Relaxed structures from a DFT study of atomic O adsorbed on Mo(110) precovered with 6.2 Br per nm²

They can include metastable forms and reference structures, such as a clean host or a free molecule. Learned potentials proposed many of the starting structures, and made any amorphous part.

A slab (Br7Mo64O), relaxed in rev-vdW-DF2 with the first 32 atoms held:
72
Lattice="10.9074 0 0 -3.6358 10.2836 0 0 0 22.5" pbc="T T F"
Mo 0 0 6
Mo 2.727 0 6
Mo 5.454 0 6
Mo 8.181 0 6
Mo -0.909 2.571 6
Mo 1.818 2.571 6
Mo 4.545 2.571 6
Mo 7.272 2.571 6
Mo -1.818 5.142 6
Mo 0.909 5.142 6
Mo 3.636 5.142 6
Mo 6.363 5.142 6
Mo -2.727 7.713 6
Mo 0 7.713 6
Mo 2.727 7.713 6
Mo 5.454 7.713 6
Mo 0.909 1.285 8.226
Mo 3.636 1.285 8.226
Mo 6.363 1.285 8.226
Mo 9.089 1.285 8.226
Mo 0 3.856 8.226
Mo 2.727 3.856 8.226
Mo 5.454 3.856 8.226
Mo 8.181 3.856 8.226
Mo -0.909 6.427 8.226
Mo 1.818 6.427 8.226
Mo 4.545 6.427 8.226
Mo 7.272 6.427 8.226
Mo -1.818 8.998 8.226
Mo 0.909 8.998 8.226
Mo 3.636 8.998 8.226
Mo 6.363 8.998 8.226
Mo 1.836 2.55 10.425
Mo 7.253 2.584 10.435
Mo -0.024 7.729 10.443
Mo 5.479 7.702 10.425
Mo 10.896 0.008 10.467
Mo -0.908 2.574 10.489
Mo 4.544 2.561 10.463
Mo -1.808 5.134 10.461
Mo 0.91 5.148 10.486
Mo 3.634 5.143 10.462
Mo 6.372 5.145 10.463
Mo -2.722 7.712 10.47
Mo 2.721 7.71 10.486
Mo -0.907 10.28 10.47
Mo 1.829 10.277 10.461
Mo 4.542 10.282 10.489
Mo 9.015 1.338 12.55
Mo 5.491 3.83 12.512
Mo -1.844 9.016 12.548
Mo 3.66 1.278 12.559
Mo 0.093 3.811 12.56
Mo 7.287 6.407 12.559
Mo 1.782 6.453 12.581
Mo 3.71 8.925 12.56
Mo 0.946 1.305 12.743
Mo 2.698 3.86 12.735
Mo -0.893 6.424 12.738
Mo 4.531 6.454 12.735
Mo 0.917 8.984 12.738
Mo 6.356 8.957 12.743
Mo 6.353 1.282 12.755
Mo 8.181 3.867 12.755
O 3.081 5.534 13.868
Br 10.163 0.526 14.739
Br 2.624 2.097 14.829
Br 6.503 3.114 14.813
Br -1.035 4.59 14.775
Br 6.169 7.11 14.829
Br -0.778 8.262 14.789
Br 2.6 9.729 14.775

A slab (Br7Mo64O), relaxed in rev-vdW-DF2 with the first 32 atoms held:
72
Lattice="10.9074 0 0 -3.6358 10.2836 0 0 0 22.5" pbc="T T F"
Mo 0 0 6
Mo 2.727 0 6
Mo 5.454 0 6
Mo 8.181 0 6
Mo -0.909 2.571 6
Mo 1.818 2.571 6
Mo 4.545 2.571 6
Mo 7.272 2.571 6
Mo -1.818 5.142 6
Mo 0.909 5.142 6
Mo 3.636 5.142 6
Mo 6.363 5.142 6
Mo -2.727 7.713 6
Mo 0 7.713 6
Mo 2.727 7.713 6
Mo 5.454 7.713 6
Mo 0.909 1.285 8.226
Mo 3.636 1.285 8.226
Mo 6.363 1.285 8.226
Mo 9.089 1.285 8.226
Mo 0 3.856 8.226
Mo 2.727 3.856 8.226
Mo 5.454 3.856 8.226
Mo 8.181 3.856 8.226
Mo -0.909 6.427 8.226
Mo 1.818 6.427 8.226
Mo 4.545 6.427 8.226
Mo 7.272 6.427 8.226
Mo -1.818 8.998 8.226
Mo 0.909 8.998 8.226
Mo 3.636 8.998 8.226
Mo 6.363 8.998 8.226
Mo -0.887 2.557 10.449
Mo 2.748 7.702 10.424
Mo 5.473 7.705 10.44
Mo 8.158 7.727 10.441
Mo -0.908 10.273 10.446
Mo 4.541 10.279 10.446
Mo 0.007 0.006 10.478
Mo 5.442 0.002 10.466
Mo 1.829 2.579 10.483
Mo 4.525 2.57 10.466
Mo 7.278 2.567 10.467
Mo -1.817 5.139 10.475
Mo 0.92 5.142 10.479
Mo 3.652 5.139 10.493
Mo 6.367 5.133 10.482
Mo -0.026 7.729 10.454
Mo -0.998 6.47 12.549
Mo 0.989 8.934 12.539
Mo 0.964 1.278 12.558
Mo 6.349 1.315 12.57
Mo 8.255 3.802 12.572
Mo 4.504 6.45 12.632
Mo 3.69 9.008 12.626
Mo 6.32 8.986 12.55
Mo 3.623 1.295 12.72
Mo 9.096 1.284 12.73
Mo 5.553 3.767 12.729
Mo 2.759 3.876 12.693
Mo 7.221 6.415 12.737
Mo 1.722 6.458 12.656
Mo -1.822 8.974 12.735
Mo 0.034 3.872 12.757
O 3.138 5.617 13.815
Br -0.144 9.668 14.748
Br 7.422 0.347 14.773
Br -0.161 2.031 14.781
Br 3.921 2.914 14.841
Br 7.171 4.611 14.788
Br 0.112 5.719 14.783
Br 7.394 8.277 14.8

A slab (Br7Mo64O), relaxed in rev-vdW-DF2 with the first 32 atoms held:
72
Lattice="10.9074 0 0 -3.6358 10.2836 0 0 0 22.5" pbc="T T F"
Mo 0 0 6
Mo 2.727 0 6
Mo 5.454 0 6
Mo 8.181 0 6
Mo -0.909 2.571 6
Mo 1.818 2.571 6
Mo 4.545 2.571 6
Mo 7.272 2.571 6
Mo -1.818 5.142 6
Mo 0.909 5.142 6
Mo 3.636 5.142 6
Mo 6.363 5.142 6
Mo -2.727 7.713 6
Mo 0 7.713 6
Mo 2.727 7.713 6
Mo 5.454 7.713 6
Mo 0.909 1.285 8.226
Mo 3.636 1.285 8.226
Mo 6.363 1.285 8.226
Mo 9.089 1.285 8.226
Mo 0 3.856 8.226
Mo 2.727 3.856 8.226
Mo 5.454 3.856 8.226
Mo 8.181 3.856 8.226
Mo -0.909 6.427 8.226
Mo 1.818 6.427 8.226
Mo 4.545 6.427 8.226
Mo 7.272 6.427 8.226
Mo -1.818 8.998 8.226
Mo 0.909 8.998 8.226
Mo 3.636 8.998 8.226
Mo 6.363 8.998 8.226
Mo -0.902 2.591 10.445
Mo 1.814 2.573 10.447
Mo 0.004 7.718 10.436
Mo 2.727 7.696 10.44
Mo 1.834 10.279 10.415
Mo 2.717 0.006 10.488
Mo 10.901 0 10.475
Mo 4.537 2.57 10.49
Mo 7.252 2.57 10.466
Mo -1.81 5.135 10.455
Mo 0.907 5.137 10.473
Mo 6.357 5.146 10.471
Mo 3.614 5.153 10.45
Mo 5.448 7.714 10.465
Mo 8.169 7.728 10.497
Mo 4.544 10.271 10.454
Mo 9.036 1.338 12.519
Mo 1.803 6.45 12.543
Mo 3.729 1.225 12.57
Mo 0.029 3.809 12.581
Mo 5.403 3.92 12.554
Mo 7.305 6.394 12.559
Mo -1.8 8.979 12.615
Mo 0.914 8.988 12.637
Mo 3.578 9.053 12.555
Mo 0.859 1.304 12.705
Mo 6.352 1.319 12.737
Mo 2.684 3.843 12.736
Mo 8.164 3.861 12.741
Mo -0.923 6.441 12.714
Mo 4.558 6.45 12.728
Mo 6.32 9.014 12.805
O -3.092 9.928 13.861
Br 4.633 10.273 14.705
Br 2.577 2.036 14.771
Br 6.413 3.108 14.806
Br -1.093 4.613 14.783
Br 2.864 5.677 14.778
Br 6.25 7.068 14.822
Br -0.417 8.225 14.801

A slab (Br7Mo64O), relaxed in rev-vdW-DF2 with the first 32 atoms held:
72
Lattice="10.9074 0 0 -3.6358 10.2836 0 0 0 22.5" pbc="T T F"
Mo 0 0 6
Mo 2.727 0 6
Mo 5.454 0 6
Mo 8.181 0 6
Mo -0.909 2.571 6
Mo 1.818 2.571 6
Mo 4.545 2.571 6
Mo 7.272 2.571 6
Mo -1.818 5.142 6
Mo 0.909 5.142 6
Mo 3.636 5.142 6
Mo 6.363 5.142 6
Mo -2.727 7.713 6
Mo 0 7.713 6
Mo 2.727 7.713 6
Mo 5.454 7.713 6
Mo 0.909 1.285 8.226
Mo 3.636 1.285 8.226
Mo 6.363 1.285 8.226
Mo 9.089 1.285 8.226
Mo 0 3.856 8.226
Mo 2.727 3.856 8.226
Mo 5.454 3.856 8.226
Mo 8.181 3.856 8.226
Mo -0.909 6.427 8.226
Mo 1.818 6.427 8.226
Mo 4.545 6.427 8.226
Mo 7.272 6.427 8.226
Mo -1.818 8.998 8.226
Mo 0.909 8.998 8.226
Mo 3.636 8.998 8.226
Mo 6.363 8.998 8.226
Mo 9.986 2.551 10.419
Mo 0.92 5.132 10.423
Mo 6.338 5.149 10.435
Mo 2.744 7.741 10.42
Mo 5.461 7.726 10.446
Mo 4.569 10.273 10.442
Mo 2.707 0.01 10.45
Mo 5.447 0.013 10.466
Mo 1.818 2.575 10.488
Mo 4.527 2.593 10.515
Mo 7.259 2.574 10.479
Mo 3.627 5.148 10.49
Mo 9.093 5.129 10.489
Mo -2.712 7.692 10.459
Mo -0.001 7.719 10.49
Mo -3.626 10.276 10.477
Mo 6.382 8.96 12.544
Mo 6.425 1.216 12.55
Mo 0.886 1.296 12.588
Mo 8.047 3.908 12.589
Mo -0.792 6.356 12.598
Mo 4.588 6.4 12.584
Mo 7.298 6.434 12.644
Mo 1.893 6.627 12.641
Mo 0.836 9.081 12.596
Mo 3.62 1.288 12.719
Mo 9.1 1.294 12.727
Mo -0.078 3.693 12.662
Mo 5.431 3.841 12.748
Mo 2.555 4.02 12.684
Mo -1.784 8.954 12.741
Mo 3.623 8.976 12.72
O 0.908 5.155 13.694
Br 1.947 0.491 14.799
Br 5.358 1.894 14.779
Br 9.237 3.128 14.791
Br 4.131 5.033 14.788
Br -2.14 7.103 14.774
Br 1.956 8.272 14.82
Br 5.287 9.764 14.754
